Relaxed surfaces of PAsIn2 (I-42d)

Miller indices refer to the conventional cell with roughly a = 6.0 Å, c = 12.0 Å. A slab's termination, or an adsorbate's site, needn't be the most stable one. Unless it was free, the lattice is the bulk crystal's, which may come from another functional.

A (110) slab (6 As, 12 In and 6 P atoms), relaxed in r2SCAN+rVV10:
24
Lattice="7.3248 0 0 -2.4372 6.9074 0 0 0 25.0067" pbc="T T F"
As 1.311 6.856 6.917
P -1.177 3.417 6.996
In 3.941 2.43 7.701
In -0.965 5.832 7.659
In -0.05 2.68 9.172
In 2.317 6.079 9.247
As 7.229 0.063 9.39
P 2.361 3.515 9.351
P 3.588 0.051 11.382
As 6.04 3.501 11.39
In 3.555 2.615 11.455
In -1.268 6.132 11.563
In 2.394 6.132 13.444
P 7.251 0.051 13.625
In -0.108 2.615 13.552
As 2.378 3.501 13.617
As 3.567 0.063 15.617
P 6.023 3.515 15.656
In 3.613 2.68 15.835
In -1.346 6.079 15.76
In 0.278 2.43 17.306
In 2.697 5.832 17.347
P 2.486 3.417 18.011
As -2.352 6.856 18.09

A (102) slab (10 As, 20 In and 10 P atoms), relaxed in r2SCAN+rVV10:
40
Lattice="5.9833 0 0 0 16.9177 0 0 0 22.8884" pbc="T T F"
As 3.086 2.108 6.92
As 3.056 14.786 6.909
P 3.077 6.364 7.032
P 3.047 10.584 7.022
In 1.821 4.271 7.627
In 1.754 -0.002 7.658
In 1.853 8.465 7.659
In 1.784 12.652 7.688
In 4.347 10.626 9.232
In 4.391 14.799 9.21
In 4.338 2.062 9.267
As 5.847 4.223 9.335
In 4.293 6.349 9.291
As 5.848 8.469 9.333
P 5.848 12.695 9.33
P 5.848 16.908 9.332
In 1.38 0.034 11.403
P 2.901 2.109 11.418
In 1.446 4.228 11.444
In 1.313 12.687 11.444
As 2.909 14.796 11.419
P 2.901 6.347 11.47
In 1.38 8.422 11.485
As 2.909 10.578 11.469
In 4.293 2.107 13.597
As 5.847 4.233 13.553
In 4.338 6.394 13.622
P 5.848 8.466 13.556
P 5.848 12.679 13.558
As 5.848 16.905 13.556
In 4.391 10.575 13.679
In 4.347 14.748 13.656
In 1.754 8.458 15.231
In 1.784 12.722 15.2
In 1.853 16.909 15.23
In 1.821 4.185 15.262
P 3.077 2.092 15.856
P 3.047 14.79 15.866
As 3.086 6.348 15.969
As 3.056 10.588 15.979

A (211) slab (8 As, 16 In and 8 P atoms), relaxed in r2SCAN+rVV10 with the first 12 atoms held:
32
Lattice="7.3248 0 0 -0.0066 11.1917 0 0 0 24.4034" pbc="T T F"
As 1.219 2.398 10.434
In 6.075 3.214 10.816
As 7.318 9.592 11.087
In 4.85 10.442 11.386
P 6.1 5.595 11.74
In 3.683 6.378 12.011
P 4.881 1.598 12.393
In 2.465 2.347 12.747
As 3.656 8.793 13.045
In 1.188 9.609 13.427
As 2.437 4.795 13.698
In 7.294 5.646 13.997
P 7.033 10.339 7.246
As 6.453 8.054 7.542
In 5.2 0.678 8.055
As 5.227 3.287 8.23
In 4.083 8.059 8.612
In 2.903 3.916 9.159
P 3.479 10.436 9.178
In 1.044 11.152 9.321
P 2.477 6.386 9.677
In 7.281 7.2 10.023
P 1.148 0.848 14.311
In 6.012 1.69 14.726
P 7.305 7.982 14.976
In 4.964 8.873 15.474
In 4.091 5.245 15.7
As 6.352 4.037 15.865
In 2.57 0.008 16.236
As 5.115 0.085 16.6
In 1.79 8.503 16.668
P 3.868 7.229 17.177

A (101) slab (12 As, 24 In and 12 P atoms), relaxed in r2SCAN+rVV10 with the first 22 atoms held:
48
Lattice="5.9833 0 0 0 13.3719 0 0 0 30.3928" pbc="T T F"
In 4.488 4.705 11.795
In 1.496 11.391 11.795
As 0 2.67 12.521
As 2.992 9.356 12.521
In 4.424 0.664 13.19
In 1.433 7.35 13.19
As 2.992 5.344 13.859
As 0 12.03 13.859
In 1.496 3.309 14.584
In 4.488 9.995 14.584
P 2.992 1.331 15.196
P 0 8.017 15.196
In 4.551 6.011 15.865
In 1.559 12.697 15.865
P 0 4.005 16.534
P 2.992 10.691 16.534
In 4.488 2.027 17.146
In 1.496 8.713 17.146
As 2.992 6.679 17.872
As 0 13.365 17.872
In 1.433 4.673 18.541
In 4.424 11.359 18.541
In 0.963 9.068 7.349
As 5.344 6.089 7.415
As 0.147 1.402 8.206
As 3.536 7.622 8.269
In 4.813 3.677 8.376
In 1.489 6.114 9.238
In 4.902 12.89 9.549
P 0.129 10.663 9.712
P 2.848 4.029 9.907
In 1.492 1.956 10.448
In 4.56 8.718 10.49
P 0.012 6.723 11.239
P 2.992 13.369 11.153
As 2.984 2.605 19.132
As 0.004 9.358 19.248
In 1.52 0.567 19.965
In 4.436 7.361 19.986
P 5.833 5.319 20.482
P 3.147 12.047 20.704
In 1.981 9.796 20.912
In 4.508 3.233 21.173
P 0.552 1.799 22.044
In 1.839 5.661 21.988
P 3.104 7.872 22.128
As 2.278 3.199 22.95
In 4.204 0.322 23.06
